Relaxed point defects in LaAu2Ge2 (I4/mmm)

Each is one defect in a periodic cell, named by the atoms that it adds and removes. Nearby atoms may have rearranged, and its site needn't be the most stable one. Unless it was free, the lattice is the bulk crystal's, which may come from another functional.

One La vacancy (Au20Ge20La9), relaxed in r2SCAN:
49
Lattice="-8.9377 4.4689 0 -6.7033 -6.7033 -5.2461 -11.1721 -6.7033 5.2461" pbc="T T T"
Ge -8.96 -4.496 -4.012
Ge -13.484 -4.419 -4.027
Au -13.369 -6.667 -2.66
Au -11.223 -4.458 -2.66
Au -11.188 -8.959 -2.63
Au -17.845 -6.682 -2.648
Au -8.868 -6.7 -2.614
Au -15.676 -4.455 -2.59
Au -6.754 -4.47 -2.579
Au -8.896 -2.251 -2.643
Au -13.377 -2.236 -2.608
Au -11.244 0.033 -2.611
Ge -11.131 -6.703 -1.261
Ge -15.639 -11.207 -1.228
Ge -20.078 -6.727 -1.232
Ge -15.606 -6.715 -1.239
Ge -15.591 -2.233 -1.212
Ge -11.124 -2.222 -1.24
Ge -6.643 -2.221 -1.239
Ge -11.084 2.278 -1.233
La -17.877 -8.958 0
La -22.382 -8.935 -0.006
La -13.401 -8.931 -0.008
La -17.87 -4.47 -0.002
La -13.407 -4.469 0
La -8.943 -4.467 0.002
La -13.412 -0.006 0.008
La -8.936 0.02 0
La -4.431 -0.003 0.006
Ge -15.729 -11.215 1.233
Ge -20.17 -6.717 1.239
Ge -15.689 -6.716 1.24
Ge -11.222 -6.705 1.212
Ge -11.207 -2.223 1.239
Ge -6.735 -2.21 1.232
Ge -11.174 2.269 1.228
Ge -15.682 -2.235 1.261
Au -15.569 -8.97 2.611
Au -17.917 -6.686 2.643
Au -13.436 -6.702 2.608
Au -20.059 -4.468 2.579
Au -11.137 -4.483 2.59
Au -8.968 -2.256 2.648
Au -17.945 -2.238 2.614
Au -15.626 0.021 2.63
Au -15.59 -4.479 2.66
Au -13.445 -2.271 2.66
Ge -13.329 -4.519 4.027
Ge -17.853 -4.442 4.012
